Relaxed structures from a DFT study of these cases:
- an O vacancy with 2 La in place of 2 Hf beside it near the interface of amorphous HfO2 on amorphous In2O3
- an O vacancy near the interface of amorphous HfO2 on amorphous In2O3

They can include metastable forms and reference structures, such as a clean host or a free molecule. Learned potentials proposed many of the starting structures, and made any amorphous part.

A periodic cell (Hf38In52La2O157), relaxed in r2SCAN:
249
Lattice="11 0 0 0 11 0 0 0 26.2338" pbc="T T T"
O 7.787 3.664 0.008
O 10.877 9.49 0.034
Hf 7.722 8.126 0.239
O 9.525 7.146 0.298
O 5.818 9.446 0.311
O -0.001 4.572 0.425
Hf 5.664 5.427 0.357
O 3.957 6.393 0.528
O 1.042 0.828 0.603
In 1.839 5.68 0.559
In 9.81 0.229 0.665
O 7.707 0.895 0.765
O 2.727 3.678 1.001
O 2.79 9.676 1.13
In 5.719 0.327 1.434
In 0.76 2.906 1.422
In 4.275 8.253 1.405
O 3.777 1.273 1.614
O 6.567 7.119 1.644
O 8.67 9.362 1.656
O 9.889 2 1.906
In 10.756 8.309 1.903
In 7.908 2.875 2.079
O 5.618 4.566 2.137
O 1.576 7.245 2.059
In 2.126 0.152 2.468
O 6.1 1.993 2.681
In 4.195 3.061 2.713
O 1.02 4.751 2.887
O 8.243 4.711 3.107
O 0.229 10.149 3.058
O 1.364 1.954 3.294
In 7.51 9.177 3.327
O 5.634 10.146 3.252
O 4.316 7.478 3.396
In 6.466 5.965 3.478
In 10.164 5.337 3.613
O 10.043 7.45 3.73
In 2.394 6.434 3.781
In 10.287 1.46 3.93
O 8.257 2.008 4.114
O 3.515 4.533 4.159
O 7.177 7.596 4.523
O 2.713 10.547 4.492
In 6.344 0.938 4.595
O 4.314 2.02 4.644
In 1.604 3.606 4.649
O 10.455 3.445 4.795
In 4.3 9.054 4.863
O 7.967 10.454 4.869
In 0.838 9.574 5.02
O 2.289 8.036 5.268
O 6.392 5.045 5.416
In 8.259 3.627 5.472
O 1.288 5.596 5.539
O 10.768 0.461 5.661
O 9.224 5.498 5.671
In 8.973 7.523 5.661
In 4.795 3.72 5.812
In 3.225 0.857 6.129
O 5.143 10.74 6.134
O 6.663 2.439 6.198
O 1.847 2.55 6.427
O 10.405 8.881 6.444
In 9.046 10.561 6.596
O 4.66 7.976 6.664
In 10.779 4.871 6.948
In 2.639 6.73 6.975
In 5.999 6.35 7.138
O 4.165 5.205 7.212
O 7.6 7.888 7.225
O 9.649 3.05 7.397
In 0.349 1.565 7.506
O 4.216 2.344 7.456
O 1.889 10.861 7.571
In 6 1.357 7.839
O 7.458 10.827 7.923
In 5.83 9.316 8.011
O 1.572 4.989 8.09
O 10.145 6.443 8.209
O 10.165 0.064 8.364
In 2.964 3.589 8.522
O 7.312 5.074 8.528
In 0.409 9.24 8.528
O 1.758 7.675 8.597
O 4.664 10.944 8.929
In 8.333 7.041 9.026
O 5.85 7.458 9.076
O 1.516 2.134 9.333
In 8.697 3.417 9.281
In 2.661 0.312 9.572
O 6.639 2.31 9.597
O 9.59 8.8 9.624
In 0.708 6.031 9.652
O 10.429 4.347 9.938
In 8.642 10.761 9.889
O 4.07 4.195 10.134
In 6.06 4.445 10.126
O 6.699 9.887 10.286
O 1.328 9.958 10.407
O 9.35 1.739 10.595
In 5.622 0.638 10.824
In 0.335 2.848 11.023
O 7.954 7.149 11.101
In 5.834 7.929 11.088
O 7.847 4.196 11.217
O 3.652 1.049 11.29
O 1.706 4.652 11.439
O 0.489 7.097 11.403
O 3.673 7.443 11.656
In 9.669 8.214 11.686
O 5.748 5.82 11.766
In 1.962 8.615 11.864
In 3.673 5.282 11.951
O 8.976 10.239 12.012
In 8.25 2.532 12.356
O 6.739 1.076 12.477
O 0.942 1.572 12.647
O 10.23 3.652 12.821
In 0.285 5.42 12.841
In 7.676 5.695 12.769
O 6.096 8.931 12.893
In 3.038 2.119 12.983
In 10.534 0.026 13.129
O 4.538 3.508 13.11
O 0.082 9.003 13.175
O 9.483 6.706 13.288
O 2.918 9.377 13.532
In 7.415 10.345 13.476
O 9.25 1.595 13.954
O 7.298 3.703 14.05
O 1.614 3.878 14.18
O 3.838 5.741 14.155
La 4.578 7.944 14.302
O 6.606 6.23 14.528
O 3.277 0.963 14.646
Hf 0.125 2.639 14.592
O 0.767 6.335 14.647
Hf 5.376 4.384 14.769
Hf 10.297 7.818 14.887
O 8.796 9.29 14.934
In 1.954 10.403 14.981
O 0.282 0.558 15.064
O 7.163 0.5 15.253
Hf 2.36 5.42 15.548
Hf 8.045 2.41 15.587
O 9.761 3.745 15.649
O 0.864 8.728 15.693
O 6.067 8.65 15.948
O 3.587 3.781 15.981
La 4.953 0.759 16.134
O 6.045 2.899 16.178
O 9.137 6.578 16.15
O 3.066 7.287 16.307
Hf 7.071 7.058 16.462
O 0.969 2.429 16.566
O 9.212 1.102 16.682
O 5.644 5.544 16.669
Hf 8.254 10.296 16.7
O 2.005 10.506 17.232
Hf 9.404 4.867 17.303
Hf 0.11 0.766 17.44
O 1.706 5.042 17.422
Hf 1.891 8.404 17.383
O 10.313 9.866 17.379
O 8.069 3.401 17.478
Hf 2.59 3.09 17.678
O 8.023 8.465 17.748
O 6.405 10.771 17.652
O 3.774 1.341 17.962
Hf 6.235 4.185 17.956
O 0.366 7.325 18.121
O 7.63 5.758 18.252
O 4.388 3.728 18.554
O 10.568 4.432 18.822
O 1.427 1.501 18.996
Hf 9.919 8.66 19.003
O 8.478 10.396 18.992
O 10.049 1.563 19.108
O 5.816 7.758 19.188
O 2.748 9.064 19.191
Hf 6.611 9.607 19.184
Hf 2.947 0.141 19.385
Hf 1.181 5.781 19.413
O 3.054 6.401 19.568
O 2.112 3.806 19.661
O 8.902 7.306 20.026
O 6.159 4.472 20.132
O 4.857 10.33 20.087
Hf 0.205 2.904 20.157
Hf 7.076 6.407 20.288
Hf 3.993 7.854 20.406
O 10.556 9.977 20.364
Hf 8.927 0.631 20.522
Hf 4.131 3.613 20.529
O 0.392 7.457 20.602
O 3.79 1.623 20.734
O 7.172 1.769 20.657
O 7.167 10.212 21.141
O 0.285 4.907 21.199
O 8.444 5.133 21.293
O 1.956 10.773 21.291
O 9.562 2.517 21.41
O 5.423 6.858 21.478
Hf 5.623 0.696 21.598
Hf 7.44 3.495 21.849
Hf 0.88 9.097 21.756
Hf 9.868 6.543 21.876
O 1.089 2.451 22.015
O 3.213 4.676 21.954
O 2.785 8.091 22.01
O 7.788 7.564 22.127
O 5.371 2.825 22.205
O 9.3 0.144 22.466
O 10.011 8.534 22.675
O 4.24 10.943 22.812
Hf 2.438 1.046 22.885
Hf 8.055 9.552 22.948
Hf 1.326 4.44 23.015
O 6.414 4.857 23.11
O 0.718 6.495 23.144
Hf 10.22 1.806 23.349
Hf 6.37 6.865 23.405
O 6.767 0.358 23.557
O 8.187 2.846 23.578
Hf 4.428 4.383 23.611
O 6.159 8.882 23.709
O 2.99 2.819 23.834
O 1.163 9.058 23.838
O 0.79 0.615 23.901
O 9.325 6.266 23.947
O 4.485 6.441 23.922
O 10.773 3.673 24.025
Hf 2.597 7.314 23.982
O 2.486 5.218 24.511
Hf 5.007 10.313 24.605
Hf 10.479 7.882 24.711
O 3.12 0.437 24.925
O 3.515 8.906 24.935
O 8.602 9.03 24.85
O 9.342 1.177 25.082
Hf 7.404 1.798 25.136
In 9.407 4.739 25.364
O 6.889 6.561 25.394
O 5.02 3.868 25.49
O 5.472 1.127 25.635
O 1.277 7.354 25.61
Hf 1.774 10.089 25.595
In 3.555 2.253 25.897

A periodic cell (Hf38In52La2O157), relaxed in r2SCAN:
249
Lattice="11 0 0 0 11 0 0 0 26.2338" pbc="T T T"
O 10.882 9.481 0.043
Hf 7.703 8.134 0.228
Hf 5.522 5.508 0.31
O 9.488 7.141 0.294
O 5.803 9.473 0.27
O 10.919 4.582 0.508
In 9.786 0.21 0.621
O 1.049 0.832 0.566
O 3.835 6.472 0.551
O 7.7 0.863 0.733
In 1.748 5.725 0.733
O 2.691 3.703 0.98
O 2.79 9.719 1.101
In 5.706 0.36 1.387
In 0.754 2.869 1.356
In 4.277 8.311 1.438
O 3.772 1.312 1.587
O 6.477 7.212 1.653
O 8.674 9.367 1.659
O 9.896 1.968 1.853
In 10.738 8.399 1.948
In 7.933 2.878 2.03
O 5.558 4.643 2.089
O 1.55 7.378 2.151
In 2.133 0.174 2.446
O 6.098 2.052 2.611
In 4.177 3.11 2.686
O 1.081 4.885 2.891
O 8.225 4.72 3.081
O 0.223 10.23 3.144
O 5.644 10.185 3.21
O 1.39 2.002 3.257
In 7.495 9.184 3.32
In 6.464 5.977 3.447
O 4.271 7.531 3.428
In 10.155 5.35 3.541
O 9.969 7.449 3.688
In 10.307 1.411 3.869
In 2.37 6.519 3.87
O 8.277 1.99 4.046
O 3.518 4.567 4.182
O 2.761 10.578 4.447
In 6.375 0.974 4.511
O 7.145 7.605 4.521
O 4.362 2.062 4.606
O 10.443 3.45 4.631
In 1.579 3.662 4.638
In 4.313 9.079 4.878
O 7.966 10.443 4.886
In 0.915 9.701 5.146
In 8.342 3.627 5.423
O 6.436 5.063 5.397
O 2.31 8.099 5.402
O 1.318 5.628 5.615
In 8.988 7.538 5.606
O 10.733 0.519 5.681
O 9.303 5.514 5.689
In 4.819 3.77 5.793
In 3.251 0.936 6.051
O 6.713 2.462 6.12
O 5.186 10.758 6.078
O 1.849 2.612 6.414
O 10.428 8.889 6.461
In 9.041 10.561 6.621
O 4.718 7.957 6.676
In 10.815 4.973 7.058
In 6.11 6.352 7.128
In 2.697 6.76 7.093
O 7.693 7.912 7.202
O 9.681 3.108 7.332
O 4.251 5.227 7.276
O 4.251 2.356 7.418
O 1.923 10.879 7.397
In 0.36 1.596 7.503
In 6.055 1.347 7.709
In 5.875 9.327 7.878
O 7.474 10.793 7.996
O 1.657 5.074 8.168
O 10.182 0.067 8.368
O 10.214 6.54 8.356
In 3.012 3.603 8.527
O 7.361 5.166 8.548
In 0.302 9.15 8.541
O 1.817 7.714 8.769
O 4.757 10.922 8.836
In 8.354 7.144 9.119
O 6.067 7.607 9.098
O 1.568 2.128 9.303
In 8.744 3.423 9.254
In 2.71 0.3 9.387
O 6.705 2.404 9.423
O 10.563 4.21 9.808
In 0.722 5.96 9.814
O 9.589 8.848 9.792
In 8.736 10.803 10.017
In 6.116 4.474 10.129
O 4.146 3.988 10.207
O 1.352 10.013 10.246
In 5.664 0.884 10.623
O 9.38 1.773 10.598
O 6.791 10.122 10.665
O 3.69 0.958 11.13
In 0.417 2.827 11.102
O 3.773 7.133 11.1
In 5.829 7.81 11.127
O 7.946 4.255 11.162
O 7.986 7.203 11.23
In 2.216 8.417 11.196
O 1.672 4.747 11.513
O 0.485 7.186 11.492
O 5.804 5.705 11.854
In 3.699 5.167 11.975
In 9.702 8.267 11.951
O 8.979 10.276 12.194
In 8.342 2.616 12.346
O 6.628 1.386 12.381
O 1.148 1.708 12.777
O 10.278 3.693 12.806
In 7.761 5.716 12.844
In 3.219 1.888 12.888
O 5.929 8.765 12.937
In 7.005 10.442 13.003
In 0.306 5.523 13.063
O 2.875 8.944 13.059
O 4.486 3.435 13.187
O 9.543 6.707 13.47
O 0.001 9.048 13.602
O 9.286 1.708 13.989
O 7.335 3.735 14.051
In 9.796 10.725 14.055
O 3.841 5.74 14.157
In 1.782 10.197 14.196
O 3.466 0.427 14.335
O 1.463 4.09 14.328
La 4.47 7.964 14.475
Hf 0.194 2.602 14.554
O 6.569 6.215 14.568
Hf 5.407 4.389 14.757
O 0.813 6.504 14.912
O 8.661 9.118 14.86
O 7.107 0.41 15.014
O 0.416 0.504 15.127
Hf 10.474 7.962 15.345
Hf 8.045 2.352 15.587
O 9.737 3.666 15.676
Hf 2.4 5.406 15.651
O 1.379 8.97 15.856
O 3.551 3.663 16.002
O 6.146 8.632 15.98
La 4.874 0.864 16.052
O 6.065 2.881 16.114
O 9.122 6.541 16.262
O 9.135 0.861 16.55
Hf 7.064 6.957 16.477
O 3.203 7.141 16.472
O 0.894 2.339 16.601
Hf 7.987 10.097 16.563
O 5.606 5.444 16.702
O 10.056 9.453 16.953
Hf 9.38 4.783 17.304
Hf 0.054 0.658 17.432
O 1.646 4.927 17.447
O 8.042 3.292 17.51
Hf 2.056 8.325 17.59
O 6.279 10.795 17.555
O 3.336 0.957 17.672
Hf 2.503 3.005 17.708
O 7.858 8.386 17.832
Hf 6.207 4.056 17.97
O 0.391 7.29 18.037
O 7.588 5.667 18.25
O 1.186 10.17 18.304
O 4.443 3.231 18.55
O 10.528 4.391 18.839
Hf 9.879 8.671 18.898
O 8.461 10.392 18.853
O 10.024 1.505 19.049
O 1.408 1.628 19.033
O 3.266 9.047 19.097
Hf 6.528 9.689 19.161
Hf 2.836 0.084 19.439
Hf 1.114 5.74 19.403
O 2.98 6.428 19.439
O 5.811 7.829 19.366
O 2.133 3.858 19.677
O 9.015 7.197 19.941
O 4.92 10.678 19.994
O 6.073 4.477 20.071
Hf 0.176 2.874 20.15
Hf 7.103 6.4 20.221
O 10.342 9.885 20.436
Hf 8.911 0.57 20.482
Hf 4.089 3.567 20.524
Hf 3.984 7.677 20.491
O 7.165 1.774 20.635
O 0.453 7.449 20.59
O 3.603 1.64 20.854
O 7.172 10.216 21.094
O 0.251 4.896 21.197
O 8.4 5.113 21.289
O 1.857 10.694 21.289
O 9.55 2.458 21.367
O 5.427 6.67 21.509
Hf 5.61 0.734 21.592
Hf 7.421 3.471 21.842
Hf 0.793 9.055 21.793
O 3.202 4.705 21.933
Hf 9.854 6.516 21.852
O 1.046 2.44 22.024
O 7.772 7.568 22.024
O 2.754 8.037 22.045
O 5.348 2.825 22.163
O 9.269 0.134 22.467
O 9.972 8.486 22.698
Hf 2.455 1.039 22.839
O 4.223 10.884 22.764
Hf 8.032 9.539 22.916
Hf 1.309 4.427 23.012
O 6.427 4.784 23.18
O 0.647 6.461 23.174
Hf 10.225 1.776 23.314
Hf 6.443 6.799 23.387
O 6.751 0.313 23.537
O 8.197 2.79 23.53
Hf 4.407 4.399 23.596
O 6.149 8.827 23.67
O 2.979 2.814 23.804
O 0.799 0.571 23.87
O 9.21 6.248 23.92
O 1.124 8.998 23.872
O 10.765 3.651 24.046
O 4.538 6.436 24
Hf 2.588 7.283 24.034
O 2.498 5.206 24.46
Hf 5.007 10.288 24.57
Hf 10.448 7.836 24.728
O 8.577 9.025 24.839
O 3.133 0.445 24.881
O 3.486 8.908 24.926
O 9.351 1.148 25.051
Hf 7.413 1.772 25.108
In 9.393 4.725 25.348
O 6.869 6.56 25.423
O 4.968 3.894 25.498
O 5.467 1.138 25.586
O 1.229 7.268 25.633
Hf 1.764 10.12 25.552
In 3.547 2.265 25.869
O 7.819 3.594 26.196

A periodic cell (Hf38In52La2O157, charge +1, net moment 1 μB), relaxed in r2SCAN:
249
Lattice="11 0 0 0 11 0 0 0 26.2338" pbc="T T T"
O 10.869 9.473 0.052
Hf 7.699 8.157 0.211
O 5.834 9.494 0.231
Hf 5.473 5.537 0.31
O 9.489 7.147 0.306
In 9.752 0.19 0.599
O 1.065 0.78 0.565
O 10.927 4.578 0.554
O 7.695 0.878 0.719
In 1.8 5.688 0.654
O 3.83 6.535 0.663
O 2.68 3.681 0.99
In 0.743 2.791 1.238
O 2.732 9.583 1.194
In 5.733 0.37 1.373
O 3.786 1.283 1.578
In 4.42 8.377 1.566
O 6.47 7.299 1.704
O 8.653 9.393 1.651
O 9.888 1.947 1.82
In 7.94 2.913 2.021
In 10.667 8.458 1.967
O 5.565 4.659 2.082
O 1.529 7.409 2.208
In 2.148 0.172 2.457
O 6.116 2.05 2.612
In 4.182 3.116 2.663
O 1.14 5.226 2.86
O 8.227 4.796 2.977
O 5.586 10.085 3.102
O 1.409 2.074 3.191
O 0.24 10.245 3.156
In 7.467 9.158 3.315
In 10.132 5.402 3.493
In 6.474 5.994 3.453
O 4.32 7.541 3.542
O 9.93 7.487 3.679
In 10.325 1.456 3.837
In 2.477 6.563 3.981
O 8.305 2.086 4.056
O 3.521 4.593 4.161
O 2.772 10.589 4.438
In 6.393 1.026 4.508
O 10.504 3.529 4.497
O 4.346 2.12 4.567
In 1.607 3.708 4.611
O 7.152 7.612 4.574
O 7.977 10.506 4.787
In 4.367 9.122 4.989
In 0.951 9.741 5.182
O 6.466 5.064 5.386
In 8.355 3.649 5.479
O 2.356 8.134 5.485
O 10.734 0.558 5.644
O 1.366 5.638 5.642
In 8.998 7.533 5.638
O 9.343 5.513 5.678
In 4.837 3.783 5.786
In 3.255 0.976 6.015
O 5.194 10.879 5.979
O 6.711 2.482 6.138
O 1.83 2.633 6.384
O 10.43 8.904 6.434
In 9.048 10.59 6.545
O 4.784 8.044 6.8
In 10.865 4.96 7.056
In 6.127 6.349 7.117
O 4.274 5.246 7.245
In 2.752 6.785 7.164
O 9.712 3.093 7.278
O 7.726 7.873 7.27
O 1.919 10.884 7.339
O 4.245 2.373 7.395
In 0.375 1.576 7.49
In 6.021 1.309 7.693
O 7.502 10.816 7.897
O 1.696 5.075 8.185
In 6.016 9.24 8.168
O 10.194 0.03 8.331
O 10.271 6.537 8.335
In 3.011 3.574 8.53
O 7.422 5.023 8.505
In 0.282 9.096 8.53
O 1.841 7.71 8.823
O 4.716 10.886 8.775
In 8.389 6.999 9.13
O 6.072 7.307 9.124
In 8.739 3.338 9.221
O 1.571 2.103 9.296
In 2.693 0.264 9.359
O 6.689 2.278 9.465
O 10.551 4.181 9.762
In 0.74 5.922 9.827
O 9.584 8.781 9.761
In 8.73 10.747 9.939
In 6.126 4.409 10.102
O 4.145 3.983 10.195
O 6.75 9.828 10.245
O 1.33 9.992 10.236
In 5.686 0.627 10.628
O 9.388 1.718 10.584
O 3.71 0.857 11.118
In 0.392 2.825 11.094
O 7.945 4.177 11.149
In 5.869 7.711 11.129
O 3.784 7.125 11.183
O 8.017 7.101 11.234
In 2.215 8.41 11.202
O 1.668 4.714 11.51
O 0.489 7.151 11.497
O 5.818 5.628 11.871
In 9.694 8.24 11.892
In 3.702 5.128 11.97
O 8.893 10.23 12.085
O 6.696 1.123 12.34
In 8.276 2.522 12.314
O 1.127 1.708 12.766
In 3.223 1.831 12.841
O 10.256 3.715 12.806
In 7.798 5.621 12.848
O 5.839 8.887 12.803
In 0.31 5.532 13.069
O 2.848 8.921 13.086
O 4.468 3.388 13.201
In 7.105 10.326 13.33
O 9.532 6.745 13.488
O 0.02 9.059 13.499
In 9.946 10.806 13.808
O 9.263 1.718 13.983
O 7.309 3.688 14.012
O 3.833 5.731 14.156
In 1.808 10.195 14.238
O 3.479 0.422 14.343
O 1.463 4.121 14.336
La 4.496 7.952 14.397
Hf 0.185 2.648 14.548
O 6.582 6.193 14.548
Hf 5.388 4.393 14.746
O 8.643 9.361 14.716
O 0.77 6.502 14.948
O 0.425 0.544 15.109
O 7.047 0.525 15.114
Hf 10.422 7.985 15.244
Hf 8.045 2.382 15.61
O 9.728 3.709 15.68
Hf 2.398 5.442 15.666
O 6.261 8.678 15.823
O 1.255 8.958 15.815
O 3.541 3.682 16.015
La 4.835 0.955 16.077
O 6.072 2.947 16.139
O 9.085 6.583 16.255
O 3.186 7.229 16.428
Hf 7.047 6.97 16.466
O 9.132 0.899 16.58
O 0.89 2.401 16.599
Hf 7.971 10.146 16.558
O 5.58 5.491 16.699
O 9.959 9.352 16.893
Hf 9.376 4.822 17.322
Hf 0.046 0.751 17.429
O 8.043 3.338 17.53
O 1.692 4.989 17.486
O 6.217 10.767 17.544
Hf 1.996 8.377 17.553
O 3.345 1.019 17.721
Hf 2.497 3.05 17.739
O 7.77 8.406 17.849
Hf 6.196 4.108 17.977
O 0.407 7.327 18.133
O 1.203 10.247 18.182
O 7.574 5.703 18.256
O 4.429 3.299 18.566
O 10.544 4.428 18.848
O 8.439 10.415 18.824
Hf 9.798 8.666 18.854
O 1.378 1.655 19.033
O 10.001 1.542 19.06
O 3.153 9.021 19.145
Hf 6.5 9.693 19.158
Hf 2.809 0.094 19.444
O 5.776 7.837 19.397
Hf 1.138 5.763 19.462
O 3.046 6.332 19.561
O 2.114 3.857 19.718
O 9.021 7.188 19.942
O 4.874 10.65 20.004
O 6.072 4.501 20.091
Hf 0.159 2.899 20.172
Hf 7.092 6.416 20.242
O 10.347 9.858 20.379
Hf 8.895 0.579 20.468
Hf 4.07 3.608 20.544
Hf 3.977 7.686 20.53
O 7.148 1.775 20.628
O 0.484 7.398 20.695
O 3.603 1.661 20.841
O 7.162 10.221 21.082
O 0.239 4.885 21.245
O 8.387 5.121 21.304
O 1.835 10.714 21.29
O 9.529 2.466 21.373
Hf 5.582 0.743 21.578
O 5.426 6.678 21.561
Hf 7.413 3.472 21.838
Hf 0.777 9.065 21.796
Hf 9.85 6.512 21.872
O 1.03 2.445 22.049
O 3.181 4.705 22
O 7.774 7.574 22.027
O 2.751 8.041 22.092
O 5.335 2.835 22.172
O 9.282 0.12 22.437
O 9.973 8.486 22.705
O 4.209 10.897 22.768
Hf 2.433 1.033 22.858
Hf 8.023 9.543 22.906
Hf 1.296 4.419 23.064
O 6.429 4.768 23.214
Hf 10.215 1.77 23.308
O 0.61 6.429 23.268
Hf 6.47 6.783 23.41
O 6.747 0.303 23.521
O 8.195 2.781 23.52
Hf 4.416 4.383 23.624
O 6.154 8.812 23.676
O 2.97 2.802 23.839
O 0.784 0.562 23.872
O 9.16 6.256 23.936
O 1.12 8.987 23.885
O 10.76 3.629 24.102
O 4.558 6.407 24.08
Hf 2.603 7.283 24.052
O 2.483 5.205 24.541
Hf 5.012 10.283 24.559
Hf 10.451 7.83 24.735
O 8.585 9.032 24.836
O 3.12 0.403 24.914
O 3.499 8.896 24.935
O 9.337 1.123 25.032
Hf 7.41 1.776 25.093
In 9.39 4.742 25.375
O 4.948 3.897 25.538
O 6.865 6.562 25.47
O 5.464 1.146 25.564
Hf 1.781 10.05 25.587
O 1.257 7.319 25.682
In 3.556 2.235 25.871
O 7.836 3.581 26.184

A periodic cell (Hf38In52La2O157, charge +1, net moment 1 μB), relaxed in r2SCAN:
249
Lattice="11 0 0 0 11 0 0 0 26.2338" pbc="T T T"
O 10.874 9.465 0.042
Hf 7.712 8.124 0.219
Hf 5.587 5.452 0.347
O 9.51 7.149 0.328
O 5.832 9.471 0.285
O 10.967 4.539 0.476
In 1.84 5.621 0.53
In 9.771 0.184 0.637
O 1.055 0.767 0.583
O 3.897 6.422 0.603
O 7.704 0.871 0.741
O 2.701 3.639 0.989
O 2.729 9.553 1.205
In 0.743 2.788 1.266
In 5.74 0.339 1.416
In 4.386 8.286 1.458
O 3.785 1.243 1.6
O 6.487 7.202 1.664
O 8.643 9.367 1.663
O 9.879 1.954 1.864
In 10.662 8.367 1.923
In 7.921 2.904 2.056
O 5.605 4.584 2.123
O 1.502 7.236 2.108
In 2.135 0.15 2.467
O 6.115 2.006 2.658
In 4.192 3.057 2.691
O 1.104 5.1 2.841
O 8.261 4.798 2.961
O 0.225 10.183 3.069
O 1.387 2.045 3.204
O 5.606 10.13 3.213
In 7.482 9.181 3.341
In 6.501 5.967 3.46
O 4.309 7.522 3.454
In 10.143 5.391 3.562
O 10.034 7.494 3.746
In 10.3 1.492 3.887
In 2.477 6.494 3.882
O 8.277 2.099 4.108
O 3.524 4.545 4.144
O 7.194 7.592 4.537
O 2.7 10.587 4.485
In 6.349 0.983 4.577
O 4.32 2.051 4.619
O 10.512 3.517 4.609
In 1.623 3.657 4.619
O 7.965 10.518 4.825
In 4.307 9.111 4.909
In 0.839 9.624 5.045
O 2.296 8.091 5.33
O 6.43 5.043 5.396
In 8.285 3.639 5.534
O 10.751 0.511 5.635
O 1.337 5.611 5.572
O 9.271 5.497 5.655
In 8.989 7.524 5.685
In 4.812 3.74 5.802
In 3.221 0.899 6.114
O 5.141 10.795 6.097
O 6.668 2.446 6.199
O 1.825 2.578 6.389
O 10.395 8.919 6.44
In 9.034 10.597 6.571
O 4.686 8.016 6.703
In 10.822 4.917 6.98
In 2.681 6.769 7.036
In 6.028 6.363 7.122
O 4.202 5.231 7.197
O 7.617 7.888 7.239
O 9.662 3.082 7.318
O 4.209 2.367 7.435
In 0.361 1.572 7.495
O 1.883 10.877 7.539
In 5.983 1.348 7.819
O 7.456 10.83 7.909
O 1.622 5.03 8.112
In 5.864 9.301 8.085
O 10.177 6.493 8.211
O 10.159 0.08 8.343
In 2.976 3.595 8.536
O 7.344 5.062 8.502
In 0.386 9.239 8.533
O 1.771 7.707 8.636
O 4.658 10.947 8.909
In 8.345 7.031 9.043
O 5.879 7.409 9.096
In 8.695 3.398 9.248
O 1.526 2.137 9.316
In 2.654 0.303 9.556
O 6.643 2.309 9.569
O 9.581 8.811 9.633
In 0.73 6.036 9.681
O 10.459 4.315 9.831
In 8.643 10.766 9.882
O 4.09 4.193 10.138
In 6.078 4.462 10.111
O 6.688 9.868 10.252
O 1.313 9.971 10.407
O 9.352 1.741 10.571
In 5.623 0.635 10.807
In 0.335 2.862 11.009
O 7.964 7.143 11.114
In 5.834 7.903 11.105
O 7.871 4.201 11.189
O 3.654 1.033 11.273
O 1.696 4.672 11.418
O 0.484 7.108 11.418
O 3.673 7.433 11.648
In 9.669 8.222 11.702
O 5.758 5.802 11.779
In 1.968 8.621 11.857
In 3.677 5.271 11.955
O 8.975 10.247 12.005
In 8.253 2.535 12.338
O 6.748 1.073 12.449
O 0.946 1.586 12.637
O 10.232 3.664 12.791
In 7.695 5.679 12.774
In 0.299 5.426 12.865
O 6.083 8.948 12.882
In 3.046 2.087 12.972
In 10.539 0.037 13.118
O 4.523 3.497 13.113
O 0.084 9.016 13.186
O 9.492 6.707 13.303
O 2.917 9.373 13.529
In 7.415 10.348 13.471
O 9.257 1.606 13.94
O 7.299 3.706 14.029
O 1.601 3.901 14.179
O 3.84 5.742 14.154
La 4.58 7.948 14.306
O 6.614 6.23 14.524
O 3.264 0.951 14.649
Hf 0.129 2.643 14.588
O 0.777 6.352 14.66
Hf 5.377 4.388 14.762
Hf 10.303 7.828 14.897
O 8.786 9.286 14.929
In 1.947 10.389 14.984
O 0.285 0.56 15.059
O 7.162 0.509 15.236
Hf 8.05 2.414 15.577
O 9.762 3.752 15.638
Hf 2.365 5.425 15.557
O 0.874 8.727 15.714
O 6.074 8.646 15.946
O 3.583 3.777 15.981
La 4.953 0.781 16.126
O 6.051 2.909 16.166
O 9.151 6.584 16.165
O 3.081 7.284 16.314
Hf 7.079 7.053 16.451
O 0.962 2.429 16.565
O 9.206 1.103 16.672
O 5.645 5.545 16.664
Hf 8.242 10.297 16.69
Hf 9.41 4.863 17.303
O 1.991 10.498 17.266
Hf 0.104 0.762 17.436
O 1.704 5.047 17.431
Hf 1.911 8.397 17.4
O 10.29 9.864 17.363
O 8.071 3.404 17.471
O 6.398 10.773 17.633
Hf 2.586 3.087 17.678
O 8.009 8.462 17.758
O 3.765 1.341 17.956
Hf 6.235 4.185 17.952
O 0.382 7.338 18.151
O 7.628 5.758 18.251
O 4.388 3.725 18.553
O 10.568 4.426 18.831
O 1.422 1.499 18.994
Hf 9.898 8.658 18.983
O 8.465 10.397 18.987
O 10.045 1.551 19.104
O 5.813 7.765 19.238
O 2.805 9.036 19.196
Hf 6.595 9.618 19.178
Hf 2.946 0.131 19.374
Hf 1.177 5.771 19.427
O 3.069 6.344 19.605
O 2.108 3.798 19.669
O 8.939 7.268 20.026
O 6.166 4.466 20.131
O 4.87 10.393 20.063
Hf 0.204 2.889 20.154
Hf 7.091 6.398 20.282
Hf 3.993 7.8 20.435
O 10.55 9.947 20.361
Hf 8.923 0.621 20.518
Hf 4.119 3.62 20.526
O 0.428 7.427 20.645
O 3.768 1.634 20.743
O 7.174 1.761 20.656
O 7.16 10.199 21.14
O 0.282 4.89 21.218
O 8.441 5.124 21.311
O 1.959 10.746 21.283
O 9.566 2.502 21.406
O 5.43 6.8 21.508
Hf 5.614 0.701 21.581
Hf 7.443 3.483 21.847
Hf 0.876 9.081 21.767
Hf 9.876 6.526 21.882
O 1.085 2.435 22.022
O 3.209 4.67 21.981
O 2.792 8.063 22.043
O 7.793 7.557 22.118
O 5.37 2.822 22.202
O 9.303 0.123 22.459
O 10.017 8.514 22.691
O 4.244 10.929 22.805
Hf 2.44 1.022 22.873
Hf 8.051 9.537 22.94
Hf 1.326 4.419 23.024
O 6.432 4.818 23.155
O 0.701 6.46 23.194
Hf 10.232 1.78 23.333
Hf 6.395 6.829 23.408
O 6.774 0.327 23.556
O 8.208 2.823 23.567
Hf 4.44 4.353 23.613
O 6.167 8.846 23.721
O 3 2.787 23.84
O 0.794 0.575 23.88
O 1.167 9.014 23.862
O 9.295 6.249 23.966
O 4.509 6.405 23.982
Hf 2.61 7.286 24.004
O 10.793 3.636 24.061
O 2.483 5.191 24.537
Hf 5.017 10.297 24.591
Hf 10.48 7.849 24.722
O 3.12 0.388 24.941
O 8.608 9.021 24.855
O 3.527 8.877 24.954
O 9.357 1.152 25.069
Hf 7.416 1.771 25.113
In 9.396 4.696 25.352
O 6.88 6.545 25.429
O 4.99 3.87 25.517
O 5.472 1.13 25.61
O 1.282 7.331 25.649
Hf 1.792 10.025 25.608
In 3.571 2.219 25.881
O 7.801 3.614 26.217
